Relaxed surfaces of Sr3Al2O6 (R-3m)

Miller indices refer to the conventional cell with roughly a = 11.1 Å, c = 13.9 Å. A slab's termination, or an adsorbate's site, needn't be the most stable one. Unless it was free, the lattice is the bulk crystal's, which may come from another functional.

A (10-11) slab (12 Al, 36 O and 18 Sr atoms), relaxed in r2SCAN+rVV10 with the first 28 atoms held:
66
Lattice="7.9494 0 0 -0.0647 7.9491 0 0 0 31.2977" pbc="T T F"
O 6.155 1.78 12.091
Al 2.132 2.136 13.39
Al 5.766 5.8 13.39
Al 5.559 2.371 13.623
O 3.845 2.03 13.732
O 5.886 4.087 13.732
Sr 1.79 6.11 13.697
O 1.599 0.573 13.931
O 7.325 6.345 13.931
O 1.536 3.673 13.968
O 4.224 6.383 13.968
O 6.091 1.843 15.19
Sr 3.845 0.128 15.649
Sr 7.82 0.128 15.649
Sr 3.813 4.103 15.649
Sr 7.788 4.103 15.649
O 1.535 6.363 16.107
O 3.402 1.823 17.329
O 6.09 4.533 17.329
O 0.301 1.861 17.367
O 6.027 7.633 17.367
Sr 5.836 2.096 17.601
O 1.74 4.118 17.566
O 3.781 6.176 17.566
Al 2.067 5.835 17.675
Al 1.86 2.406 17.908
Al 5.494 6.07 17.908
O 1.471 6.426 19.207
Sr 0.316 4.288 8.097
Sr 3.6 7.598 8.097
O 1.75 6.149 8.292
O 0.36 2.039 9.121
O 5.849 7.572 9.121
O 3.399 1.47 9.538
O 6.442 4.538 9.538
Sr 5.919 2.014 9.622
Al 2.226 5.677 9.926
Al 1.884 2.258 9.974
O 1.81 4.01 9.983
Al 5.642 6.047 9.974
O 3.889 6.106 9.983
O 1.506 6.392 11.342
Sr 3.865 0.069 11.723
O 1.663 1.927 11.692
Sr 7.847 4.083 11.723
O 5.971 6.27 11.692
Sr 7.87 0.079 11.875
Sr 7.806 0.143 19.404
O 1.576 2.113 19.621
O 5.785 6.356 19.621
Sr 3.893 0.116 19.652
Sr 7.801 4.056 19.652
O 6.212 1.724 19.993
O 3.783 2.089 21.257
Al 2.04 2.209 21.309
O 5.827 4.149 21.257
Al 5.692 5.891 21.309
Al 5.496 2.434 21.378
Sr 1.643 6.255 21.696
O 1.351 0.75 21.983
O 1.695 3.806 21.967
O 4.092 6.223 21.967
O 7.146 6.592 21.983
Sr 3.928 3.989 22.977
O 5.762 2.17 23.084
Sr 7.362 0.582 23.254

A (10-14) slab (24 Al, 72 O and 36 Sr atoms), relaxed in r2SCAN+rVV10 with the first 46 atoms held:
132
Lattice="11.1963 0 0 0 13.7314 0 0 0 28.4687" pbc="T T F"
O 1.909 6.646 11.991
O 9.288 6.646 11.991
Al 5.598 0.832 12.409
Sr 0 1.149 12.543
Sr 0 4.602 12.601
Sr 5.598 4.602 12.601
Sr 0 11.468 12.601
O 2.7 11.468 12.601
O 8.496 11.468 12.601
Sr 0 8.056 12.659
Al 5.598 8.372 12.792
O 1.909 2.558 13.21
O 9.288 2.558 13.21
O 4.149 9.105 13.446
O 7.047 9.105 13.446
O 5.598 6.853 13.636
O 1.533 9.453 13.938
O 9.663 9.453 13.938
Al 3.018 10.356 13.915
Al 8.179 10.356 13.915
O 5.598 0.629 14.144
Sr 2.799 0.037 14.234
Sr 8.397 0.037 14.234
Sr 2.799 6.903 14.234
Sr 8.397 6.903 14.234
O 0 13.177 14.324
O 4.065 4.353 14.531
O 7.131 4.353 14.531
Al 2.58 3.45 14.554
Al 8.616 3.45 14.554
O 0 6.953 14.832
O 1.449 4.701 15.022
O 9.747 4.701 15.022
O 3.69 11.248 15.258
O 7.507 11.248 15.258
Al 0 5.434 15.676
Sr 5.598 5.751 15.81
O 2.898 2.338 15.868
Sr 5.598 2.338 15.868
O 8.298 2.338 15.868
Sr 0 9.204 15.868
Sr 5.598 9.204 15.868
Sr 5.598 12.658 15.926
Al 0 12.974 16.06
O 3.69 7.16 16.478
O 7.507 7.16 16.478
O 4.628 8.54 7.834
Sr 8.71 3.84 7.929
Sr 8.866 11.002 7.92
O 10.783 3.132 8.022
O 10.397 8.954 8.069
Al 3.018 8.349 8.271
Al 9.134 7.911 8.48
O 10.908 11.578 8.595
O 1.959 9.601 8.655
O 7.338 2.109 8.761
O 7.755 8.864 8.793
O 9.049 6.288 8.898
O 3.975 1.67 9.016
Al 0.302 10.001 9.055
Sr 5.59 10.258 9.24
Sr 0.169 0.113 9.308
Sr 5.434 3.395 9.324
O 2.897 7.106 9.42
Sr 5.487 0.107 9.467
Al 0.031 3.58 9.617
Sr 5.505 6.809 9.553
O 7.632 11.591 9.858
O 3.998 11.764 10.065
O 1.289 4.632 10.213
O 0.373 2.158 10.534
O 9.731 4.19 10.466
O 7.076 5.184 10.493
Al 8.755 5.65 10.588
Al 2.509 5.804 10.566
O 4.061 4.991 10.666
O 0.085 9.665 10.79
Sr 2.794 2.365 10.911
Sr 8.279 2.129 10.976
O 5.622 8.628 11.059
O 9.611 13.556 11.128
Sr 2.708 9.266 11.168
Sr 8.259 9.299 11.203
Al 8.186 12.561 11.225
O 1.46 13.285 11.193
Al 3.063 12.595 11.282
O 5.76 2.375 11.601
O 6.96 13.7 11.725
O 4.03 0.208 11.912
O 9.628 13.598 16.557
O 1.362 0.106 16.744
O 0.162 11.431 16.868
Al 2.588 1.245 17.243
Al 8.661 1.211 17.187
O 4.013 0.25 17.341
O 7.058 0.521 17.276
Sr 2.661 4.508 17.265
Sr 8.306 4.541 17.301
O 0.024 5.179 17.41
Sr 2.681 11.677 17.493
Sr 8.393 11.441 17.558
O 5.683 4.142 17.678
O 9.66 8.815 17.803
Al 8.107 8.002 17.903
Al 3.157 8.157 17.881
O 5.971 11.648 17.935
O 1.477 8.623 17.976
O 4.133 9.616 18.003
O 6.887 9.174 18.256
O 9.596 2.042 18.403
O 2.033 2.215 18.61
Sr 11.103 6.997 18.916
Al 5.63 10.226 18.851
O 8.495 6.7 19.048
Sr 11.086 13.699 19.002
Sr 11.032 10.412 19.145
Sr 11.188 3.548 19.228
Sr 5.767 13.693 19.161
Al 5.9 3.806 19.414
O 9.573 12.136 19.452
O 3.451 7.519 19.571
O 2.157 4.942 19.675
O 1.74 11.697 19.708
O 7.558 4.205 19.814
O 5.31 2.228 19.874
Al 3.536 5.895 19.988
Al 8.616 5.457 20.197
O 4.798 4.852 20.399
O 5.185 10.675 20.447
Sr 3.268 2.804 20.548
Sr 3.111 9.966 20.539
O 10.226 5.267 20.635

A (10-11) slab (18 Al, 54 O and 27 Sr atoms), relaxed in r2SCAN+rVV10 with the first 39 atoms held:
99
Lattice="7.9494 0 0 -0.0647 7.9491 0 0 0 39.2466" pbc="T T F"
O 6.091 1.843 15.19
Sr 3.845 0.128 15.649
Sr 7.82 0.128 15.649
Sr 3.813 4.103 15.649
Sr 7.788 4.103 15.649
O 1.535 6.363 16.107
O 3.402 1.823 17.329
O 6.09 4.533 17.329
O 0.301 1.861 17.367
O 6.027 7.633 17.367
Sr 5.836 2.096 17.601
O 1.74 4.118 17.566
O 3.781 6.176 17.566
Al 2.067 5.835 17.675
Al 1.86 2.406 17.908
Al 5.494 6.07 17.908
O 1.471 6.426 19.207
Sr 3.813 0.16 19.623
Sr 7.788 0.16 19.623
O 1.74 2.078 19.623
Sr 7.755 4.135 19.623
O 5.821 6.192 19.623
O 6.09 1.844 20.039
Al 2.067 2.2 21.339
Al 5.701 5.864 21.339
Al 5.494 2.435 21.572
Sr 1.725 6.174 21.646
O 3.781 2.094 21.681
O 5.821 4.152 21.681
O 1.535 0.637 21.879
O 1.471 3.737 21.917
O 4.159 6.447 21.917
O 7.26 6.409 21.879
O 6.027 1.907 23.139
Sr 3.781 0.192 23.598
Sr 7.755 0.192 23.598
Sr 3.748 4.167 23.598
Sr 7.723 4.167 23.598
O 1.47 6.427 24.056
Sr 0.334 4.288 8.109
Sr 3.6 7.58 8.109
O 1.761 6.138 8.331
O 0.404 2.026 9.068
O 5.862 7.529 9.068
O 3.419 1.444 9.572
Sr 5.966 1.968 9.592
O 6.469 4.519 9.572
Al 1.896 2.236 9.975
O 1.829 3.988 10.004
Al 2.248 5.656 9.96
Al 5.664 6.035 9.975
O 3.911 6.088 10.004
O 1.535 6.363 11.384
Sr 3.898 0.062 11.724
O 1.621 1.904 11.696
Sr 7.854 4.051 11.724
O 5.994 6.313 11.696
Sr 7.905 0.044 11.938
O 6.173 1.762 12.032
Al 2.132 2.098 13.378
Al 5.804 5.8 13.378
O 3.863 1.993 13.647
Al 5.575 2.355 13.582
O 5.923 4.07 13.647
Sr 1.845 6.055 13.745
O 1.634 0.546 13.99
O 1.59 3.63 14.017
O 4.267 6.33 14.017
O 7.352 6.31 13.99
O 0.273 1.885 25.274
O 6.002 7.661 25.274
O 1.811 4.112 25.353
O 3.788 6.105 25.353
O 3.337 1.707 25.482
O 6.205 4.598 25.482
Sr 5.795 2.137 25.557
Al 2.07 5.832 25.588
Al 1.798 2.447 25.89
Al 5.452 6.131 25.89
O 1.539 6.358 27.189
Sr 7.807 0.141 27.424
Sr 3.794 0.23 27.567
O 1.448 2.334 27.613
Sr 7.685 4.154 27.567
O 5.562 6.482 27.613
O 6.195 1.74 27.915
O 3.752 2.129 29.168
O 5.787 4.18 29.168
Al 2.01 2.274 29.282
Al 5.465 2.465 29.282
Al 5.627 5.921 29.282
Sr 1.707 6.191 29.672
O 1.356 0.722 29.795
O 7.173 6.587 29.795
O 1.739 3.777 30.146
O 4.122 6.18 30.146
O 5.773 2.158 30.977
Sr 7.375 0.57 31.109
Sr 3.979 3.938 31.055

A (10-14) slab (36 Al, 108 O and 54 Sr atoms), relaxed in r2SCAN+rVV10 with the first 62 atoms held:
198
Lattice="11.1963 0 0 0 13.7314 0 0 0 35.003" pbc="T T F"
O 0 13.177 14.324
O 4.065 4.353 14.531
O 7.131 4.353 14.531
Al 2.58 3.45 14.554
Al 8.616 3.45 14.554
O 0 6.953 14.832
O 1.449 4.701 15.022
O 9.747 4.701 15.022
O 3.69 11.248 15.258
O 7.507 11.248 15.258
Al 0 5.434 15.676
Sr 5.598 5.751 15.81
O 2.898 2.338 15.868
Sr 5.598 2.338 15.868
O 8.298 2.338 15.868
Sr 0 9.204 15.868
Sr 5.598 9.204 15.868
Sr 5.598 12.658 15.926
Al 0 12.974 16.06
O 3.69 7.16 16.478
O 7.507 7.16 16.478
O 1.449 13.707 16.714
O 9.747 13.707 16.714
O 0 11.455 16.904
O 4.065 0.324 17.205
O 7.131 0.324 17.205
Al 2.58 1.227 17.182
Al 8.616 1.227 17.182
O 0 5.232 17.411
Sr 2.799 4.64 17.501
Sr 8.397 4.64 17.501
Sr 2.799 11.505 17.501
Sr 8.397 11.505 17.501
O 5.598 4.048 17.591
Al 3.018 8.053 17.821
Al 8.179 8.053 17.821
O 1.533 8.955 17.798
O 9.663 8.955 17.798
O 5.598 11.555 18.099
O 4.149 9.303 18.289
O 7.047 9.303 18.289
O 1.909 2.119 18.525
O 9.288 2.119 18.525
Al 5.598 10.037 18.943
Sr 0 0.075 19.135
Sr 5.598 0.075 19.135
Sr 0 6.941 19.135
O 2.7 6.941 19.135
O 8.496 6.941 19.135
Sr 0 10.353 19.077
Sr 0 3.528 19.193
Al 5.598 3.845 19.327
O 1.909 11.762 19.745
O 9.288 11.762 19.745
O 4.149 4.578 19.981
O 7.047 4.578 19.981
O 5.598 2.326 20.171
Al 3.018 5.829 20.449
Al 8.179 5.829 20.449
O 1.533 4.926 20.472
O 9.663 4.926 20.472
O 5.598 9.834 20.679
Sr 8.761 3.652 7.842
O 4.617 8.703 7.872
Sr 8.848 10.998 7.959
O 10.806 2.776 8.156
O 10.274 8.946 8.186
Al 3.023 8.39 8.286
Al 9.026 7.84 8.517
O 8.92 6.155 8.616
O 10.9 11.592 8.634
O 7.221 2.127 8.704
O 1.895 9.548 8.765
O 7.639 8.749 8.926
O 3.884 1.722 9.064
Al 0.242 9.995 9.116
Sr 5.334 3.481 9.239
Sr 0.226 0.223 9.301
O 2.949 7.004 9.263
Sr 5.499 0.21 9.393
Sr 5.563 10.326 9.414
Sr 5.545 6.917 9.515
Al 0.037 3.546 9.641
O 7.676 11.572 9.896
O 4.065 12.008 10.014
O 1.18 4.754 10.182
O 9.675 4.171 10.364
O 7.007 5.106 10.387
Al 8.673 5.624 10.363
Al 2.492 5.834 10.52
O 0.459 2.288 10.748
O 3.982 4.936 10.717
O 11.158 9.654 10.836
O 9.541 0.004 10.931
Sr 8.154 2.189 10.96
Sr 2.901 2.393 11.057
O 5.214 8.616 11.11
Sr 2.698 9.118 11.24
Sr 8.478 9.38 11.203
Al 8.203 12.651 11.192
Al 3.107 12.611 11.327
O 1.458 13.233 11.277
O 9.108 6.872 11.541
O 5.654 2.382 11.644
O 6.897 13.725 11.65
O 2 6.804 11.928
O 3.974 0.213 12.147
Al 5.586 0.834 12.478
Sr 11.112 1.005 12.54
O 2.833 11.332 12.529
Sr 0.053 4.233 12.553
Sr 5.618 4.655 12.55
Sr 11.128 7.917 12.584
Sr 0.146 11.39 12.573
O 8.634 11.654 12.615
Al 5.559 8.422 12.817
O 9.253 2.51 13.218
O 6.989 9.338 13.246
O 1.841 2.491 13.309
O 5.849 6.898 13.609
O 4.157 8.997 13.702
O 9.596 9.418 13.846
O 1.505 9.463 13.853
Al 3.035 10.329 13.948
Al 8.191 10.461 13.878
Sr 8.349 6.88 14.147
O 5.889 0.653 14.191
Sr 2.664 0.111 14.265
Sr 8.35 0.096 14.298
Sr 2.693 6.883 14.262
Sr 8.291 2.396 20.741
Sr 2.751 9.183 20.705
Sr 8.262 9.168 20.738
O 0.291 8.626 20.812
Sr 2.75 2.399 20.856
Al 2.592 12.549 21.125
Al 8.633 12.682 21.055
O 7.103 13.547 21.15
O 3.998 13.593 21.157
O 9.755 0.282 21.301
O 0.251 2.381 21.394
O 7.439 6.788 21.694
O 3.655 6.769 21.785
O 1.39 13.673 21.757
Al 11.157 0.857 22.186
Sr 5.529 1.362 22.419
O 3.036 11.357 22.388
Sr 5.744 11.621 22.43
Sr 0.02 4.624 22.453
Sr 5.651 5.046 22.45
Sr 5.513 8.274 22.463
Al 11.184 8.445 22.524
O 8.431 11.679 22.474
O 9.572 9.066 22.856
O 7.598 2.475 23.075
O 0.056 6.897 23.359
O 1.299 9.286 23.353
O 3.509 2.407 23.462
O 7.056 9.777 23.726
Al 8.705 10.399 23.676
Sr 8.296 0.161 23.763
Al 2.605 10.36 23.811
Sr 2.879 13.63 23.8
O 10.812 0.663 23.893
Sr 8.499 6.886 23.946
Sr 2.556 7.09 24.043
O 3.943 9.275 24.072
O 5.559 13.356 24.167
O 9.58 4.343 24.285
O 6.057 6.991 24.255
Al 8.09 3.445 24.483
Al 3.075 3.655 24.64
O 1.409 4.173 24.616
O 4.077 5.108 24.639
O 6.778 4.525 24.821
O 9.664 11.003 24.989
O 2.078 11.438 25.107
Al 5.635 5.733 25.362
Sr 11.143 2.362 25.488
Sr 11.098 9.069 25.61
Sr 11.161 12.685 25.589
O 8.547 2.275 25.74
Sr 5.824 9.056 25.702
Sr 10.932 5.798 25.764
O 9.482 7.557 25.939
Al 5.84 13.015 25.887
O 2.04 0.53 26.077
O 7.493 13.462 26.238
O 1.623 7.152 26.299
O 3.322 3.124 26.387
O 5.302 11.419 26.369
Al 3.428 1.439 26.486
Al 8.621 0.889 26.717
O 4.676 0.333 26.817
O 5.208 6.503 26.847
Sr 3.249 12.012 27.044
O 10.215 0.576 27.131
Sr 3.163 5.627 27.161

A (01-12) slab (12 Al, 36 O and 18 Sr atoms), relaxed in r2SCAN+rVV10 with the first 24 atoms held:
66
Lattice="7.9494 0 0 0 11.1963 0 0 0 26.687" pbc="T T F"
O 6.221 1.533 11.416
O 6.221 9.663 11.416
O 1.665 3.69 11.855
O 1.665 7.507 11.855
O 6.015 4.149 11.982
O 6.015 7.047 11.982
O 3.531 0 12.908
O 0.431 0 12.962
Al 5.895 5.598 12.957
Sr 5.965 0 13.294
Sr 3.942 2.799 13.344
Sr 7.917 2.799 13.344
Sr 3.942 8.397 13.344
Sr 7.917 8.397 13.344
Sr 1.919 5.598 13.393
Al 1.989 0 13.73
O 7.454 5.598 13.725
O 4.353 5.598 13.779
O 1.869 1.449 14.705
O 1.869 9.747 14.705
O 6.219 1.909 14.832
O 6.219 9.288 14.832
O 1.664 4.065 15.271
O 1.664 7.131 15.271
Sr 2.055 1.012 7.796
Sr 0.019 8.679 7.823
Sr 3.964 8.439 8.089
O 3.746 10.655 8.119
O 0.238 10.842 8.112
O 2.473 3.658 8.877
O 1.758 7.628 8.899
O 6.252 7.697 9.157
O 5.709 4.047 9.278
Al 3.95 4.408 9.52
O 3.656 5.972 10.123
O 1.93 1.184 10.157
Sr 7.419 5.731 10.199
Al 2.609 7.347 10.41
Al 2.224 2.837 10.457
Sr 4.076 11.171 10.472
Sr 7.911 11.154 10.517
O 3.892 8.603 10.577
Al 5.703 3.016 10.738
Al 5.622 8.209 10.717
O 3.964 2.949 10.803
O 3.921 8.547 15.884
Al 2.182 8.614 15.949
Al 2.262 2.611 15.97
O 3.992 3.005 16.11
Sr 3.809 5.573 16.215
Sr 7.924 5.555 16.17
Al 5.661 8.435 16.23
Al 5.276 1.749 16.277
Sr 0.466 0.133 16.489
O 5.955 6.782 16.53
O 4.229 0.374 16.564
Al 3.934 10.006 17.167
O 2.175 9.645 17.409
O 1.633 2.099 17.53
O 6.127 2.03 17.788
O 5.412 9.257 17.81
Sr 3.921 2.841 18.598
O 4.139 5.057 18.568
O 7.647 5.244 18.575
Sr 7.866 3.081 18.864
Sr 5.829 6.61 18.891

A (01-12) slab (18 Al, 54 O and 27 Sr atoms), relaxed in r2SCAN+rVV10 with the first 45 atoms held:
99
Lattice="7.9494 0 0 0 11.1963 0 0 0 32.3306" pbc="T T F"
O 3.531 0 12.908
O 0.431 0 12.962
Al 5.895 5.598 12.957
Sr 5.965 0 13.294
Sr 3.942 2.799 13.344
Sr 7.917 2.799 13.344
Sr 3.942 8.397 13.344
Sr 7.917 8.397 13.344
Sr 1.919 5.598 13.393
Al 1.989 0 13.73
O 7.454 5.598 13.725
O 4.353 5.598 13.779
O 1.869 1.449 14.705
O 1.869 9.747 14.705
O 6.219 1.909 14.832
O 6.219 9.288 14.832
O 1.664 4.065 15.271
O 1.664 7.131 15.271
Al 2.196 2.58 16
Al 2.196 8.616 16
Sr 7.885 0 16.165
O 3.91 2.898 16.165
Sr 3.91 5.598 16.165
Sr 7.885 5.598 16.165
O 3.91 8.298 16.165
Al 5.624 2.58 16.331
Al 5.624 8.616 16.331
O 6.156 4.065 17.06
O 6.156 7.131 17.06
O 1.601 1.909 17.498
O 1.601 9.288 17.498
O 5.951 1.449 17.626
O 5.951 9.747 17.626
Al 5.831 0 18.601
O 0.366 5.598 18.605
O 3.467 5.598 18.552
Sr 5.901 5.598 18.937
Sr 1.855 0 19.037
Sr 3.878 2.799 18.987
Sr 7.852 2.799 18.987
Sr 3.878 8.397 18.987
Sr 7.852 8.397 18.987
O 4.289 0 19.422
O 7.39 0 19.369
Al 1.925 5.598 19.373
Sr 2.075 1.042 7.775
Sr 7.912 8.807 7.809
Sr 3.893 8.329 8.108
O 3.636 10.56 8.092
O 0.187 10.979 8.111
O 2.573 3.641 8.723
O 1.525 7.75 9.115
O 6.173 7.822 9.05
O 5.66 4.134 9.383
Al 3.914 4.528 9.469
O 3.566 6.145 9.835
O 1.949 1.285 10.18
Sr 7.574 5.681 10.156
Al 2.099 2.988 10.333
Sr 4.008 11.133 10.437
Sr 7.856 0.056 10.471
Al 2.578 7.447 10.474
O 3.91 8.643 10.623
Al 5.648 8.217 10.672
Al 5.557 3.1 10.812
O 3.76 3.354 10.969
O 5.943 1.461 11.144
O 1.034 3.913 11.351
O 6.293 9.6 11.499
O 6.028 6.917 11.797
O 1.86 7.506 12.041
O 6.006 3.979 12.232
O 1.814 3.979 20.098
O 5.96 7.506 20.29
O 1.792 6.917 20.534
O 1.527 9.6 20.831
O 6.786 3.913 20.98
O 1.877 1.461 21.187
O 4.06 3.354 21.361
Al 2.263 3.1 21.519
Al 2.172 8.217 21.659
O 3.91 8.643 21.707
Sr 7.914 0.056 21.859
Al 5.242 7.447 21.857
Sr 3.812 11.133 21.894
Al 5.721 2.988 21.997
O 5.871 1.285 22.15
Sr 0.246 5.681 22.175
O 4.254 6.145 22.496
O 2.16 4.134 22.948
Al 3.906 4.528 22.861
O 6.295 7.75 23.216
O 1.648 7.822 23.28
O 5.247 3.641 23.607
Sr 3.927 8.329 24.223
O 4.184 10.56 24.239
O 7.633 10.979 24.22
Sr 7.857 8.807 24.522
Sr 5.745 1.042 24.555

A (10-10) slab (24 Al, 72 O and 36 Sr atoms), relaxed in r2SCAN+rVV10 with the first 42 atoms held:
132
Lattice="11.1963 0 0 0 13.8803 0 0 0 28.3284" pbc="T T F"
Al 5.598 10.704 12.296
Sr 0 0 12.548
Sr 5.598 0 12.548
Sr 0 3.409 12.548
O 2.898 6.94 12.548
Sr 5.598 6.94 12.548
O 8.298 6.94 12.548
Sr 0 10.472 12.548
Al 5.598 3.176 12.801
O 4.149 2.313 13.271
O 7.047 2.313 13.271
O 1.533 1.734 13.433
O 9.663 1.734 13.433
O 5.598 4.742 13.576
O 1.909 9.368 13.65
O 9.288 9.368 13.65
Al 2.58 7.803 14.038
Al 8.616 7.803 14.038
O 5.598 10.987 14.01
Sr 2.799 4.627 14.164
Sr 8.397 4.627 14.164
Sr 2.799 11.567 14.164
Sr 8.397 11.567 14.164
Al 3.018 1.451 14.29
Al 8.179 1.451 14.29
O 0 12.147 14.318
O 3.69 13.766 14.678
O 7.507 13.766 14.678
O 0 4.512 14.752
O 4.065 7.52 14.895
O 7.131 7.52 14.895
O 1.449 6.94 15.058
O 9.747 6.94 15.058
Al 0 6.077 15.528
Sr 0 2.313 15.78
O 2.7 2.313 15.78
O 8.496 2.313 15.78
Sr 5.598 5.845 15.78
Sr 0 9.254 15.78
Sr 5.598 9.254 15.78
Sr 5.598 12.662 15.78
Al 0 12.43 16.033
Sr 8.973 1.665 7.486
O 11.002 7.095 8.002
Sr 8.741 6.899 8.094
O 10.8 0.315 8.34
O 7.034 2.409 8.486
O 10.472 3.098 8.515
O 7.554 8.976 8.546
Al 7.146 10.637 8.506
O 1.921 2.667 8.58
Al 4.546 10.978 8.639
O 3.404 2.504 8.739
Sr 0.795 4.898 8.902
O 3.827 9.479 8.888
O 3.706 12.396 9.027
Al 0.319 1.75 9.059
Sr 5.274 0.849 9.204
O 8.332 11.645 9.213
Sr 5.551 4.254 9.286
Sr 5.475 7.862 9.391
Sr 10.971 11.999 9.394
Al 0.042 7.797 9.602
O 7.281 6.046 9.933
O 1.567 7.102 10.122
O 11.175 9.463 10.212
O 4.231 6.073 10.308
O 9.77 7.047 10.302
O 7.227 0.096 10.664
Al 3.159 12.527 10.74
O 0.348 1.651 10.784
Al 8.083 12.481 10.797
Sr 8.149 2.347 10.897
Sr 2.554 9.289 10.943
O 3.801 0.192 11.107
Sr 2.763 2.309 11.121
O 5.598 2.854 11.075
Al 8.633 5.972 11.116
Al 2.65 6.087 11.066
Sr 8.471 9.162 11.106
O 1.534 12.01 11.172
O 1.868 4.568 11.378
O 5.813 9.109 11.513
O 9.66 12.208 11.53
O 4.083 11.371 11.738
O 9.079 4.432 11.762
O 7.094 11.502 11.862
O 1.496 11.632 16.466
O 3.48 4.821 16.566
O 9.681 11.763 16.59
O 0.214 0.145 16.816
O 4.062 10.925 16.799
O 7.466 4.685 16.95
Sr 2.873 0.092 17.223
Al 3.034 3.282 17.213
Sr 8.361 6.944 17.207
O 9.399 9.062 17.221
O 7.133 11.123 17.156
Al 8.248 3.167 17.263
O -0.001 6.399 17.254
Sr 2.551 6.907 17.431
Sr 8.152 13.845 17.386
O 5.946 7.603 17.545
Al 2.485 10.653 17.531
Al 8.757 10.607 17.588
O 1.629 9.158 17.664
O 4.172 2.206 18.027
O 9.83 3.181 18.021
O 5.577 13.671 18.116
O 7.165 2.152 18.207
O 1.683 3.208 18.396
Al 5.64 1.456 18.726
Sr 11.073 1.391 18.938
Sr 5.373 11.135 18.934
Sr 11.149 5 19.042
Sr 10.872 8.405 19.124
O 2.734 11.489 19.115
Al 5.917 7.504 19.27
O 9.305 10.738 19.301
Sr 6.394 4.355 19.426
O 9.426 13.654 19.441
O 9.002 6.749 19.59
O 7.52 6.587 19.749
Al 10.144 12.156 19.69
O 1.956 0.278 19.782
O 4.874 6.155 19.814
O 1.436 6.845 19.842
Al 1.548 12.497 19.823
O 5.202 8.938 19.989
Sr 3.143 2.354 20.234
O 5.404 2.158 20.326
Sr 3.374 7.589 20.842

A (11-20) slab (12 Al, 36 O and 18 Sr atoms), relaxed in r2SCAN+rVV10 with the first 22 atoms held:
66
Lattice="7.9494 0 0 0.1294 11.287 0 0 0 26.5963" pbc="T T F"
O 6.08 4.183 11.948
O 1.999 7.104 11.948
O 1.729 0.895 12.032
O 6.35 10.393 12.032
O 1.73 4.31 12.408
O 6.349 6.977 12.408
Al 5.753 5.478 13.079
Al 2.326 5.809 13.079
O 3.975 0 13.199
Sr 0.032 2.822 13.298
Sr 4.007 2.822 13.298
Sr 0.097 8.465 13.298
Sr 4.072 8.465 13.298
O 4.039 5.644 13.397
Al 2.261 0.166 13.517
Al 5.818 11.121 13.517
O 6.284 1.333 14.189
O 1.795 9.954 14.189
O 1.934 1.461 14.648
O 6.285 4.749 14.564
O 1.793 6.538 14.564
O 6.145 9.826 14.648
Sr 3.617 2.173 8.012
Sr 7.512 1.79 8.178
O 5.301 0.625 8.309
O 1.971 4.034 8.361
Al 2.755 5.536 8.449
Al 5.318 5.363 8.556
O 5.79 3.719 8.814
O 1.764 1.032 8.855
O 6.376 10.992 8.958
O 6.386 6.543 9.051
O 2.036 6.844 9.217
Sr 6.032 8.613 10.163
O 7.357 2.256 10.53
Sr 1.832 2.796 10.54
Al 2.144 8.077 10.491
Sr 4.077 0.018 10.622
Al 5.844 3.122 10.551
O 0.509 8.718 10.591
Sr 0.318 11.098 10.616
O 4.252 2.435 10.744
Sr 8.003 5.933 10.713
O 3.616 8.978 10.715
Sr 7.938 0.29 15.884
O 3.551 3.335 15.881
O 4.317 8.078 15.852
O 0.444 3.075 16.005
Sr 0.254 5.455 15.98
Sr 4.141 5.661 15.975
Al 5.909 8.766 16.046
Al 2.08 2.434 16.106
O 7.421 7.899 16.066
Sr 1.897 8.439 16.057
Sr 5.968 2.97 16.434
O 1.971 1.2 17.379
O 6.321 0.9 17.545
O 6.311 5.348 17.638
O 1.829 6.675 17.741
O 5.855 9.363 17.783
Al 5.383 11.007 18.04
Al 2.82 11.179 18.148
O 2.036 9.678 18.236
O 5.366 6.269 18.288
Sr 7.577 7.433 18.418
Sr 3.682 7.817 18.585
